Relaxed structures from a DFT study of the I2 stacking fault on (0001) in a random wurtzite Ga0.75Sc0.25N alloy

They can include metastable forms and reference structures, such as a clean host or a free molecule. Learned potentials proposed many of the starting structures, and made any amorphous part.

The alloy (54 Ga, 72 N and 18 Sc atoms), relaxed in r2SCAN:
144
Lattice="9.822 -5.6707 0 0 11.3414 0 0 1.8902 15.6943" pbc="T T T"
Sc 8.313 -4.741 0.199
Sc 3.242 3.722 0.233
Sc 4.849 6.608 0.175
Ga 6.553 -1.806 0.347
Ga 1.687 0.939 0.31
Ga 4.904 0.918 0.298
Ga 8.148 0.94 0.3
Ga 6.553 3.697 0.28
Ga 0.01 3.834 0.285
Ga 1.596 6.636 0.277
Ga 0.011 9.419 0.301
Ga 3.233 9.464 0.333
N 6.456 3.731 2.234
N 1.747 6.551 2.231
N 8.314 6.641 2.241
N 0.094 9.495 2.246
N 6.52 -1.755 2.299
N 8.083 0.948 2.276
N 1.68 0.957 2.269
N 4.842 0.959 2.254
N 3.259 3.726 2.312
N 0.02 3.803 2.275
N 4.823 6.532 2.257
N 3.284 9.43 2.295
Sc 6.551 7.559 2.779
Ga 4.863 -0.886 2.89
Ga 8.18 -0.922 2.864
Ga 0.065 1.89 2.886
Ga 3.261 1.888 2.941
Ga 6.44 1.882 2.877
Ga 1.691 4.718 2.886
Ga 4.858 4.683 2.898
Sc 8.186 4.71 2.937
Sc 0.056 7.538 2.863
Ga 3.295 7.542 2.925
Ga 1.68 10.422 2.888
N 8.189 -0.964 4.8
N 4.8 -0.851 4.842
N 0.013 1.769 4.834
N 6.382 1.944 4.827
N 1.746 4.785 4.828
N 3.213 1.918 4.903
N 4.898 4.719 4.867
N 6.571 7.44 4.854
N 0.103 7.597 4.949
N 3.336 7.597 4.922
N 1.642 10.413 4.855
N 8.167 4.668 5.054
Sc 8.124 0.975 5.445
Sc 6.494 -1.915 5.467
Ga 1.629 0.921 5.515
Ga 4.822 0.985 5.516
Sc 0.051 3.756 5.481
Ga 3.288 3.8 5.504
Ga 6.46 3.757 5.532
Ga 1.717 6.611 5.495
Ga 4.961 6.572 5.493
Ga 8.201 6.6 5.514
Ga 0.065 9.467 5.522
Ga 3.254 9.512 5.5
N 1.678 6.491 7.432
N 8.068 0.853 7.506
N 1.627 0.974 7.483
N 4.867 0.956 7.486
N 6.421 3.683 7.483
N 3.264 3.788 7.475
N 5.058 6.565 7.454
N 8.234 6.75 7.467
N 0.11 9.48 7.453
N 3.294 9.582 7.466
N 6.543 -1.898 7.558
N 0.009 3.782 7.575
Sc 8.162 4.739 8.004
Sc 3.317 7.564 8.046
Ga 4.94 -0.902 8.115
Ga 6.499 1.838 8.125
Sc 9.819 1.834 8.08
Ga 3.247 1.917 8.078
Ga 1.648 4.691 8.144
Ga 4.89 4.732 8.106
Ga 6.612 7.574 8.144
Ga 1.647 10.439 8.11
Ga 8.175 -0.991 8.179
Ga 0.025 1.913 8.157
N 3.199 1.973 10.034
N 5.015 -0.91 10.079
N 0.028 1.853 10.131
N 6.626 1.85 10.083
N 8.143 4.685 10.122
N 1.627 4.752 10.112
N 4.887 4.898 10.07
N 6.669 7.53 10.127
N 3.173 7.566 10.138
N 1.516 10.333 10.07
N 8.237 -0.993 10.151
N 9.791 1.861 10.182
Sc 3.238 -0.001 10.667
Ga 6.635 0.005 10.718
Ga 1.618 2.878 10.714
Sc 4.926 2.917 10.684
Ga 9.759 5.619 10.733
Ga 6.57 5.679 10.738
Ga 8.265 -2.871 10.78
Ga 8.19 2.818 10.769
Ga 0.001 5.667 10.769
Ga 3.226 5.71 10.76
Ga 1.56 8.493 10.759
Sc 4.924 8.48 10.792
N 3.263 -0.061 12.726
N 6.654 0.063 12.679
N 1.679 2.931 12.667
N 4.919 2.952 12.748
N 9.731 5.573 12.7
N 0.008 5.693 12.733
N 6.536 5.672 12.713
N 1.577 8.513 12.732
N 8.33 -2.909 12.79
N 8.163 2.836 12.753
N 3.245 5.698 12.756
N 4.847 8.482 12.902
Ga 3.278 3.811 13.346
Sc 6.62 -1.863 13.389
Sc 1.578 0.955 13.364
Sc 4.933 0.976 13.393
Ga 8.225 0.975 13.375
Ga 0.099 3.836 13.353
Ga 6.554 3.805 13.383
Ga 9.774 3.75 13.39
Ga 8.177 6.533 13.364
Ga 4.909 6.564 13.366
Ga 1.605 6.653 13.356
Ga 3.179 9.443 13.38
N 3.296 3.64 15.294
N 6.535 3.724 15.348
N 0.181 3.885 15.31
N 4.989 6.507 15.295
N 8.188 6.465 15.332
N 1.558 6.705 15.307
N 3.117 9.536 15.321
N 1.609 0.959 15.437
N 8.185 0.964 15.361
N 9.778 3.768 15.388
N 6.592 -1.782 15.467
N 4.894 0.927 15.462

The alloy (54 Ga, 72 N and 18 Sc atoms), relaxed in r2SCAN:
144
Lattice="9.822 -5.6707 0 0 11.3414 0 1.637 -0.9451 15.6898" pbc="T T T"
Sc 8.311 -4.734 0.199
Sc 3.24 3.721 0.231
Sc 4.847 6.607 0.179
Ga 6.554 -1.812 0.35
Ga 9.831 -1.837 0.29
Ga 1.688 0.941 0.308
Ga 4.906 0.919 0.299
Ga 8.151 0.939 0.301
Ga 6.553 3.698 0.282
Ga 9.834 3.748 0.302
Ga 1.595 6.637 0.282
Ga 3.234 9.462 0.336
N 8.312 -4.697 2.243
N 6.456 3.732 2.236
N 9.918 3.819 2.247
N 1.743 6.551 2.236
N 9.84 -1.868 2.281
N 6.521 -1.76 2.303
N 8.084 0.948 2.277
N 1.68 0.956 2.265
N 4.844 0.96 2.255
N 3.259 3.725 2.308
N 4.823 6.531 2.261
N 3.284 9.426 2.299
Sc 6.55 7.556 2.793
Ga 9.889 -3.783 2.887
Ga 1.679 -0.919 2.887
Ga 4.864 -0.886 2.888
Ga 8.177 -0.92 2.87
Ga 3.261 1.887 2.938
Ga 6.441 1.883 2.879
Sc 9.875 1.867 2.876
Ga 1.692 4.715 2.884
Ga 4.857 4.68 2.899
Sc 8.19 4.709 2.934
Ga 3.295 7.538 2.93
N 9.841 -3.908 4.834
N 8.18 -0.955 4.807
N 4.798 -0.846 4.839
N 6.383 1.952 4.828
N 1.748 4.779 4.823
N 1.643 -0.926 4.851
N 3.21 1.915 4.896
N 4.893 4.713 4.868
N 6.565 7.436 4.87
N 3.332 7.588 4.93
N 9.917 1.928 4.966
N 8.182 4.668 5.051
Sc 6.485 -1.91 5.47
Sc 9.87 -1.917 5.465
Ga 3.251 -1.832 5.487
Ga 1.636 0.919 5.526
Ga 4.821 0.993 5.512
Sc 8.111 0.982 5.466
Ga 3.284 3.788 5.507
Ga 6.469 3.771 5.527
Ga 9.9 3.801 5.537
Ga 1.707 6.599 5.493
Ga 4.957 6.557 5.506
Ga 8.206 6.596 5.511
N 3.29 -1.771 7.44
N 1.654 6.463 7.428
N 8.239 -4.59 7.461
N 8.033 0.887 7.537
N 1.642 0.972 7.499
N 4.863 0.977 7.479
N 6.442 3.727 7.473
N 3.248 3.764 7.476
N 9.969 3.817 7.474
N 5.047 6.538 7.476
N 6.517 -1.878 7.562
N 9.823 -1.901 7.552
Sc 8.208 4.748 8.023
Sc 3.295 7.544 8.007
Ga 6.607 -3.765 8.114
Ga 8.176 -0.984 8.15
Ga 1.693 -0.893 8.142
Ga 4.891 -0.88 8.097
Sc 9.816 1.834 8.075
Ga 3.257 1.908 8.118
Ga 6.462 1.908 8.131
Ga 1.633 4.667 8.148
Ga 4.867 4.685 8.121
Ga 9.856 -3.764 8.155
N 6.667 -3.774 10.08
N 9.884 -3.828 10.127
N 8.28 -0.992 10.103
N 4.839 -0.857 10.052
N 3.251 1.919 10.09
N 6.516 2.068 10.091
N 1.611 4.701 10.12
N 4.783 4.711 10.086
N 8.3 4.705 10.148
N 3.163 7.501 10.092
N 1.671 10.375 10.121
N 9.789 1.853 10.172
Ga 8.28 -2.842 10.716
Ga 3.257 0.054 10.713
Sc 6.576 0.082 10.687
Ga 1.638 2.838 10.747
Ga 4.849 2.87 10.748
Ga 3.195 5.656 10.74
Ga 1.588 8.469 10.748
Sc 4.894 8.504 10.679
Ga 9.902 -5.702 10.776
Ga 9.838 -0.024 10.775
Ga 8.205 2.852 10.756
Sc 6.539 5.619 10.777
N 8.297 -2.781 12.677
N 3.317 0.104 12.664
N 6.563 0.116 12.749
N 8.175 2.836 12.727
N 1.645 2.867 12.714
N 4.877 2.865 12.747
N 3.213 5.669 12.716
N 1.553 8.42 12.714
N 4.911 8.446 12.735
N 9.974 -5.738 12.789
N 9.813 -0.006 12.754
N 6.469 5.638 12.887
Ga 1.737 1.009 13.346
Ga 4.92 0.977 13.339
Sc 8.248 -4.711 13.373
Sc 6.581 -1.86 13.398
Ga 9.864 -1.866 13.374
Ga 8.2 0.968 13.382
Ga 6.543 3.726 13.363
Ga 9.816 3.704 13.368
Ga 3.24 3.817 13.353
Ga 1.596 6.589 13.387
Ga 4.813 6.604 13.375
Sc 3.226 9.469 13.366
N 4.936 0.804 15.288
N 8.176 0.888 15.346
N 1.82 1.054 15.304
N 9.826 3.635 15.336
N 6.624 3.671 15.293
N 3.192 3.871 15.304
N 4.752 6.699 15.317
N 3.248 -1.876 15.436
N 9.822 -1.874 15.36
N 11.417 0.933 15.384
N 8.223 -4.619 15.452
N 6.533 -1.909 15.465

The alloy (54 Ga, 72 N and 18 Sc atoms), relaxed in r2SCAN:
144
Lattice="9.822 -5.6707 0 0 11.3414 0 -1.637 -0.9451 15.6821" pbc="T T T"
Sc 8.309 -4.736 0.192
Sc 3.242 3.723 0.239
Sc 4.846 6.607 0.181
Ga 3.232 -1.88 0.337
Ga 6.552 -1.807 0.347
Ga 1.686 0.94 0.314
Ga 4.904 0.919 0.3
Ga 8.153 0.942 0.31
Ga 6.554 3.697 0.285
Ga 0.011 3.834 0.294
Ga 1.595 6.636 0.289
Ga 0.011 9.415 0.311
N 8.314 -4.698 2.235
N 6.456 3.729 2.237
N 1.744 6.555 2.245
N 3.283 -1.914 2.303
N 6.519 -1.757 2.299
N 1.68 0.957 2.272
N 4.84 0.96 2.254
N 8.089 0.952 2.288
N 3.257 3.729 2.316
N 0.022 3.805 2.285
N 4.823 6.529 2.264
N 0.097 9.486 2.257
Sc 6.552 -3.784 2.781
Ga 1.68 -0.917 2.893
Ga 4.863 -0.885 2.89
Ga 8.176 -0.924 2.864
Ga 0.063 1.888 2.887
Ga 3.262 1.891 2.944
Ga 6.436 1.881 2.879
Ga 1.693 4.721 2.897
Ga 4.86 4.679 2.902
Sc 8.187 4.711 2.933
Sc 0.058 7.538 2.897
Ga 3.298 7.541 2.937
N 8.176 -0.97 4.796
N 4.799 -0.847 4.84
N 0.009 1.767 4.834
N 6.368 1.939 4.824
N 1.752 4.792 4.843
N 6.571 -3.911 4.855
N 1.641 -0.92 4.859
N 3.212 1.926 4.905
N 4.904 4.706 4.868
N 3.345 7.594 4.94
N 8.172 4.666 5.048
N 0.099 7.592 4.997
Sc 8.098 0.966 5.439
Ga 8.201 -4.747 5.519
Sc 6.485 -1.924 5.466
Ga 3.253 -1.823 5.496
Ga 1.631 0.937 5.518
Ga 4.812 0.984 5.526
Ga 6.472 3.748 5.531
Sc 0.043 3.76 5.464
Ga 3.294 3.803 5.517
Ga 4.974 6.548 5.499
Ga 1.728 6.612 5.522
Ga 0.068 9.478 5.537
N 8.237 -4.595 7.473
N 3.287 -1.747 7.451
N 8.014 0.845 7.494
N 4.84 0.95 7.5
N 1.63 1.022 7.483
N 6.456 3.658 7.476
N -0.023 3.807 7.549
N 3.269 3.805 7.49
N 1.701 6.504 7.471
N 5.085 6.507 7.459
N 0.126 9.502 7.472
N 6.518 -1.924 7.553
Sc 8.176 4.74 8.029
Sc -0.036 7.493 8.01
Sc 3.383 7.573 8.013
Ga 6.602 -3.793 8.146
Ga 1.668 -0.851 8.096
Ga 4.926 -0.916 8.119
Ga 6.46 1.83 8.143
Ga 0.014 1.945 8.143
Ga 3.252 1.951 8.107
Ga 1.621 4.688 8.144
Ga 4.936 4.675 8.135
Ga 8.133 -0.987 8.169
N 6.609 -3.831 10.125
N 5 -0.972 10.076
N 8.15 -0.976 10.137
N 1.582 -0.857 10.052
N -0.012 1.911 10.109
N 6.5 1.851 10.111
N 3.254 2.074 10.07
N 1.526 4.716 10.108
N 5.032 4.697 10.116
N -0.118 7.488 10.1
N 3.393 7.587 10.095
N 8.211 4.689 10.152
Ga 5.013 -2.822 10.71
Ga -0.016 0.039 10.714
Sc 3.303 0.093 10.688
Ga 8.125 2.786 10.736
Ga 4.932 2.851 10.737
Ga -0.08 5.646 10.747
Sc 1.608 8.5 10.681
Ga 8.189 -2.839 10.75
Ga 6.561 -0.017 10.759
Ga 1.586 2.868 10.752
Sc 3.278 5.632 10.77
Ga 6.629 5.636 10.78
N 5.025 -2.763 12.67
N 8.194 -2.807 12.717
N 6.535 0.002 12.741
N 0.043 0.099 12.668
N 3.288 0.121 12.75
N 8.085 2.734 12.702
N 4.903 2.838 12.709
N 1.608 2.863 12.748
N -0.061 5.664 12.72
N 1.624 8.447 12.739
N 6.685 5.605 12.795
N 3.2 5.639 12.881
Ga 8.284 -4.664 13.344
Ga 1.643 0.977 13.342
Sc 3.298 -1.856 13.388
Ga 6.592 -1.857 13.369
Ga 8.142 0.913 13.385
Ga 4.925 0.971 13.378
Ga 3.272 3.727 13.357
Ga 6.539 3.701 13.364
Ga -0.031 3.813 13.353
Ga 1.538 6.603 13.372
Sc 4.969 6.647 13.371
Sc -0.065 9.462 13.361
N 1.659 0.806 15.289
N 4.902 0.888 15.343
N -1.455 1.053 15.301
N 6.552 3.63 15.331
N 3.353 3.671 15.286
N -0.079 3.869 15.304
N 1.478 6.697 15.314
N 4.946 -4.615 15.45
N 6.55 -1.87 15.357
N 8.144 0.931 15.382
N -0.03 9.464 15.433
N 3.255 -1.908 15.455

The alloy (54 Ga, 72 N and 18 Sc atoms), relaxed in r2SCAN:
144
Lattice="9.822 -5.6707 0 0 11.3414 0 1.637 0.9451 15.6957" pbc="T T T"
Sc 8.288 -4.723 0.231
Ga 6.539 -1.816 0.328
Ga 9.828 -1.839 0.285
Ga 1.685 0.948 0.295
Ga 4.899 0.916 0.291
Ga 8.142 0.939 0.299
Sc 3.261 3.733 0.26
Ga 6.552 3.705 0.267
Ga 9.836 3.757 0.296
Ga 1.618 6.637 0.264
Sc 4.855 6.606 0.265
Ga 3.243 9.457 0.336
N 4.839 0.955 2.25
N 6.453 3.727 2.231
N 9.92 3.828 2.242
N 1.765 6.554 2.228
N 9.841 -1.864 2.275
N 6.514 -1.758 2.291
N 8.081 0.95 2.276
N 1.68 0.963 2.261
N 3.265 3.727 2.331
N 4.836 6.535 2.324
N 8.302 6.652 2.265
N 3.288 9.426 2.305
Sc 9.884 1.869 2.847
Sc 6.555 7.571 2.835
Ga 9.89 -3.773 2.887
Ga 4.863 -0.885 2.9
Ga 8.175 -0.921 2.857
Ga 3.263 1.883 2.946
Ga 6.436 1.877 2.875
Ga 1.691 4.72 2.884
Ga 4.866 4.673 2.924
Sc 8.187 4.706 2.928
Ga 1.681 10.428 2.884
Ga 3.296 7.547 2.959
N 9.835 -3.893 4.832
N 8.186 -0.959 4.792
N 6.379 1.936 4.828
N 1.747 4.784 4.825
N 4.793 -0.843 4.861
N 3.216 1.914 4.908
N 9.93 1.938 4.935
N 4.902 4.707 4.885
N 6.563 7.445 4.9
N 1.643 10.422 4.854
N 8.177 4.672 5.038
N 3.341 7.596 4.964
Sc 8.131 0.982 5.437
Sc 6.494 -1.899 5.481
Sc 9.869 -1.907 5.481
Ga 1.625 0.931 5.516
Ga 4.821 0.992 5.546
Ga 3.284 3.792 5.509
Ga 6.479 3.752 5.522
Ga 9.893 3.804 5.526
Ga 4.968 6.548 5.529
Ga 1.705 6.607 5.492
Ga 8.209 6.598 5.515
Ga 3.244 9.522 5.519
N 1.661 6.477 7.421
N 8.078 0.867 7.498
N 1.606 1.004 7.476
N 4.864 0.967 7.545
N 6.462 3.673 7.455
N 3.252 3.77 7.474
N 9.945 3.831 7.461
N 5.072 6.499 7.507
N 8.238 6.756 7.46
N 3.268 9.59 7.494
N 6.538 -1.887 7.557
N 9.816 -1.863 7.573
Sc 8.175 4.754 8.018
Sc 3.321 7.533 7.985
Ga 4.925 -0.921 8.115
Ga 3.208 1.919 8.112
Ga 6.532 1.86 8.124
Sc 9.834 1.853 8.077
Ga 4.907 4.622 8.119
Ga 1.647 4.689 8.149
Ga 6.615 7.578 8.125
Ga 1.638 10.497 8.133
Ga 9.826 -3.724 8.156
Ga 8.166 -0.961 8.181
N 3.214 7.456 10.046
N 9.779 -3.73 10.119
N 4.981 -0.995 10.057
N 3.112 1.944 10.064
N 6.697 1.925 10.074
N 4.923 4.545 10.072
N 1.637 4.739 10.112
N 8.181 4.731 10.127
N 6.654 7.583 10.077
N 1.518 10.502 10.093
N 8.211 -0.921 10.152
N 9.865 1.909 10.165
Sc 4.908 1.006 10.603
Ga 6.579 -1.903 10.701
Ga 9.842 -1.856 10.735
Ga 1.541 1.009 10.747
Ga 6.598 3.747 10.734
Ga 3.241 3.772 10.729
Sc 4.945 6.541 10.692
Ga 8.214 6.6 10.734
Sc 3.222 9.42 10.663
Ga 8.255 0.965 10.751
Ga 9.797 3.796 10.753
Ga 1.623 6.597 10.766
N 6.45 -1.94 12.667
N 9.912 -1.801 12.705
N 1.506 1.032 12.723
N 4.872 1.025 12.667
N 8.284 0.988 12.717
N 6.564 3.746 12.707
N 3.304 3.815 12.701
N 9.836 3.768 12.734
N 8.178 6.515 12.704
N 1.657 6.619 12.74
N 3.215 9.364 12.744
N 4.922 6.577 12.799
Sc 8.201 -2.833 13.324
Ga 1.679 2.911 13.337
Ga 4.917 2.851 13.323
Ga 6.567 5.61 13.337
Ga 4.85 8.476 13.347
Sc 3.212 0.014 13.37
Sc 6.541 0.026 13.35
Ga 9.869 0.038 13.373
Ga 8.209 2.837 13.357
Ga 9.791 5.626 13.357
Ga 3.265 5.686 13.365
Ga 1.61 8.471 13.395
N 4.937 2.722 15.284
N 8.167 2.782 15.334
N 1.79 2.933 15.306
N 9.828 5.547 15.337
N 6.632 5.594 15.283
N 3.203 5.742 15.322
N 4.801 8.581 15.31
N 8.198 -2.739 15.425
N 3.26 0.014 15.448
N 6.522 -0.014 15.438
N 9.816 0.017 15.363
N 11.419 2.82 15.397

The alloy (54 Ga, 72 N and 18 Sc atoms), relaxed in r2SCAN:
144
Lattice="9.822 -5.6707 0 0 11.3414 0 -1.637 0.9451 15.6964" pbc="T T T"
Sc 8.295 -4.726 0.237
Ga 6.545 -1.814 0.341
Ga 1.689 0.938 0.288
Ga 4.902 0.917 0.299
Ga 8.147 0.944 0.292
Sc 3.255 3.722 0.258
Ga 6.546 3.714 0.266
Ga 0.014 3.831 0.283
Ga 1.615 6.631 0.262
Sc 4.849 6.605 0.268
Ga 0.021 9.424 0.291
Ga 3.242 9.447 0.335
N 6.449 3.732 2.229
N 1.763 6.552 2.226
N 0.104 9.496 2.237
N 8.306 -4.693 2.27
N 6.518 -1.756 2.301
N 1.682 0.958 2.257
N 4.841 0.956 2.254
N 8.084 0.954 2.27
N 3.265 3.725 2.33
N 0.024 3.805 2.274
N 4.831 6.534 2.327
N 3.287 9.421 2.305
Sc 6.555 -3.773 2.83
Sc 0.064 7.54 2.848
Ga 1.683 -0.917 2.888
Ga 4.862 -0.886 2.898
Ga 8.18 -0.918 2.855
Ga 0.072 1.894 2.887
Ga 3.263 1.882 2.945
Ga 6.438 1.881 2.873
Ga 1.693 4.719 2.885
Ga 4.863 4.674 2.927
Sc 8.189 4.702 2.923
Ga 3.294 7.545 2.965
N 8.189 -0.956 4.79
N 0.013 1.775 4.831
N 6.38 1.939 4.823
N 1.75 4.784 4.824
N 1.642 -0.922 4.858
N 4.791 -0.845 4.858
N 3.217 1.912 4.907
N 4.901 4.708 4.889
N 6.561 7.444 4.899
N 0.11 7.609 4.935
N 8.175 4.673 5.03
N 3.339 7.596 4.972
Sc 8.13 0.984 5.434
Sc 6.493 -1.898 5.473
Ga 3.246 -1.818 5.525
Ga 1.626 0.931 5.516
Ga 4.825 0.99 5.54
Sc 0.048 3.763 5.475
Ga 3.284 3.789 5.509
Ga 6.482 3.755 5.522
Ga 4.968 6.548 5.536
Ga 1.702 6.604 5.495
Ga 8.205 6.596 5.514
Ga 0.064 9.475 5.527
N 1.655 6.47 7.425
N 8.228 -4.583 7.462
N 3.272 -1.747 7.504
N 8.074 0.874 7.491
N 1.607 1.004 7.475
N 4.873 0.963 7.532
N 6.466 3.678 7.455
N 3.252 3.763 7.473
N 5.069 6.501 7.521
N 0.107 9.501 7.461
N 6.536 -1.876 7.55
N -0.005 3.804 7.564
Sc 8.167 4.764 8.042
Sc 3.313 7.533 7.98
Ga 6.61 -3.744 8.129
Ga 4.931 -0.913 8.132
Ga 1.627 -0.848 8.118
Ga 0 1.945 8.149
Ga 3.226 1.907 8.107
Ga 6.529 1.864 8.126
Ga 4.905 4.614 8.117
Sc 0.005 7.519 8.077
Ga 8.17 -0.955 8.167
Ga 1.646 4.679 8.151
N 3.198 7.461 10.043
N 6.633 -3.714 10.083
N 4.994 -0.984 10.086
N 1.488 -0.854 10.068
N 8.232 -0.907 10.126
N -0.043 1.936 10.111
N 3.152 1.912 10.053
N 6.698 1.939 10.074
N 4.913 4.528 10.069
N 1.639 4.716 10.118
N 8.156 4.771 10.16
N 0.026 7.557 10.167
Sc 3.203 9.438 10.639
Ga 6.626 -1.86 10.728
Ga 1.56 0.997 10.697
Sc 4.949 1.001 10.671
Ga 3.241 3.74 10.728
Ga 0.009 3.801 10.732
Sc 4.936 6.529 10.652
Ga -0.055 9.45 10.733
Ga 8.18 -4.68 10.754
Ga 8.235 0.958 10.759
Ga 6.587 3.758 10.755
Ga 1.619 6.58 10.762
N 1.602 1.032 12.644
N 8.068 -4.637 12.729
N 6.64 -1.804 12.705
N 8.201 0.953 12.733
N 3.287 3.749 12.7
N 0.036 3.818 12.704
N 6.562 3.76 12.735
N 4.911 6.519 12.747
N 1.646 6.576 12.741
N -0.046 9.36 12.696
N 3.179 9.411 12.719
N 5.006 0.99 12.756
Ga 8.235 -2.759 13.337
Ga 1.643 2.848 13.315
Ga 3.283 5.614 13.329
Ga -0.009 5.687 13.348
Ga 1.57 8.469 13.336
Sc -0.053 11.348 13.342
Sc 4.93 -2.828 13.359
Sc 3.264 0.037 13.382
Ga 6.599 0.037 13.379
Ga 4.929 2.845 13.371
Ga 8.17 2.802 13.378
Ga 6.529 5.624 13.368
N 1.667 2.709 15.276
N 4.892 2.792 15.343
N -1.478 2.932 15.307
N 6.559 5.542 15.344
N 3.339 5.593 15.279
N -0.064 5.743 15.307
N 1.516 8.571 15.298
N -0.008 0.005 15.427
N 6.549 0.016 15.37
N 8.153 2.821 15.383
N 4.929 -2.741 15.461
N 3.249 -0.015 15.462

The alloy (54 Ga, 72 N and 18 Sc atoms), relaxed in r2SCAN:
144
Lattice="9.822 -5.6707 0 0 11.3414 0 0 -1.8902 15.6929" pbc="T T T"
Sc 8.296 -4.728 0.243
Ga 3.243 -1.889 0.329
Ga 6.547 -1.815 0.333
Ga 1.684 0.939 0.297
Ga 4.899 0.914 0.297
Ga 8.148 0.943 0.298
Sc 3.26 3.734 0.261
Ga 6.543 3.711 0.264
Ga 0.012 3.834 0.28
Ga 1.618 6.636 0.261
Sc 4.853 6.619 0.277
Ga 0.012 9.427 0.292
N 6.448 3.73 2.229
N 1.767 6.554 2.226
N 0.097 9.499 2.238
N 8.304 -4.694 2.276
N 3.287 -1.92 2.303
N 6.518 -1.758 2.295
N 1.68 0.957 2.263
N 4.841 0.953 2.254
N 8.085 0.953 2.274
N 3.267 3.728 2.332
N 0.023 3.807 2.273
N 4.835 6.539 2.337
Sc 6.558 -3.77 2.84
Sc 0.065 7.541 2.844
Ga 1.681 -0.918 2.887
Ga 4.862 -0.888 2.898
Ga 8.179 -0.918 2.856
Ga 0.07 1.895 2.888
Ga 3.264 1.882 2.942
Ga 6.438 1.879 2.872
Ga 1.693 4.721 2.885
Ga 4.865 4.676 2.93
Sc 8.185 4.702 2.932
Ga 3.295 7.547 2.97
N 8.188 -0.955 4.79
N 0.013 1.775 4.832
N 6.382 1.938 4.824
N 1.75 4.785 4.825
N 6.561 -3.898 4.908
N 1.642 -0.922 4.858
N 4.792 -0.846 4.858
N 3.218 1.913 4.902
N 4.901 4.709 4.894
N 0.11 7.611 4.928
N 8.175 4.673 5.042
N 3.338 7.596 4.982
Sc 8.134 0.986 5.437
Ga 8.209 -4.743 5.52
Sc 6.495 -1.898 5.476
Ga 3.245 -1.814 5.526
Ga 1.628 0.932 5.513
Ga 4.825 0.991 5.536
Sc 0.047 3.763 5.473
Ga 3.284 3.788 5.508
Ga 6.479 3.751 5.526
Ga 4.969 6.548 5.546
Ga 1.695 6.604 5.498
Ga 0.066 9.473 5.529
N 1.64 6.47 7.429
N 8.238 -4.581 7.468
N 6.546 -1.885 7.55
N 3.271 -1.741 7.506
N 8.08 0.875 7.496
N 1.614 1.004 7.471
N 4.872 0.961 7.525
N 6.459 3.671 7.46
N 3.25 3.76 7.472
N 5.068 6.503 7.538
N 0.11 9.497 7.463
N 9.817 -1.871 7.558
Sc 8.164 4.762 8.028
Sc 3.3 7.54 7.967
Ga 6.621 -3.749 8.141
Ga 4.943 -0.915 8.119
Ga 1.623 -0.841 8.121
Ga 3.228 1.905 8.113
Ga 6.524 1.854 8.126
Ga 4.899 4.611 8.119
Ga 1.643 4.674 8.146
Sc 0 7.527 8.104
Ga 8.177 -0.958 8.166
Ga 0.016 1.945 8.152
N 3.166 7.486 10.028
N 6.655 -3.729 10.102
N 9.817 -3.733 10.112
N 5.02 -0.99 10.061
N 8.241 -0.911 10.124
N 1.481 -0.837 10.072
N 3.159 1.913 10.064
N 6.683 1.918 10.074
N 4.901 4.533 10.071
N 1.633 4.71 10.109
N 8.134 4.779 10.139
N 0.007 7.596 10.203
Sc 3.216 -1.869 10.607
Sc 4.908 6.548 10.616
Ga 8.233 -4.681 10.747
Ga 6.638 -1.871 10.728
Ga 1.581 0.995 10.735
Sc 4.935 0.975 10.678
Ga 3.236 3.744 10.739
Ga 6.574 3.741 10.729
Ga 0.009 3.796 10.744
Ga 1.598 6.573 10.743
Ga 8.23 0.95 10.766
Ga 9.743 3.837 10.754
N 8.28 -4.633 12.715
N 3.233 -1.822 12.677
N 6.654 -1.846 12.7
N 8.2 0.922 12.741
N 1.667 0.981 12.706
N 3.277 3.739 12.722
N 6.535 3.666 12.698
N 0.021 3.791 12.719
N 9.695 3.871 12.733
N 1.6 6.506 12.699
N 4.837 6.553 12.7
N 4.923 0.908 12.767
Ga 3.274 0.006 13.339
Ga 0.047 0.074 13.344
Ga 4.916 2.783 13.334
Ga 1.627 2.853 13.342
Ga 3.22 5.628 13.33
Sc 6.582 5.66 13.345
Sc 1.572 8.499 13.349
Sc 4.913 -2.814 13.355
Ga 8.238 -2.792 13.364
Ga 6.571 -0.003 13.37
Ga 9.807 -0.037 13.378
Ga 8.154 2.786 13.354
N 3.295 -0.119 15.297
N 6.531 -0.054 15.343
N 0.156 0.098 15.311
N 8.186 2.711 15.334
N 4.983 2.782 15.282
N 1.573 2.911 15.302
N 3.157 5.739 15.292
N 6.573 -5.578 15.446
N 4.89 -2.851 15.442
N 8.184 -2.813 15.358
N 9.789 -0.013 15.384
N 1.621 8.512 15.431
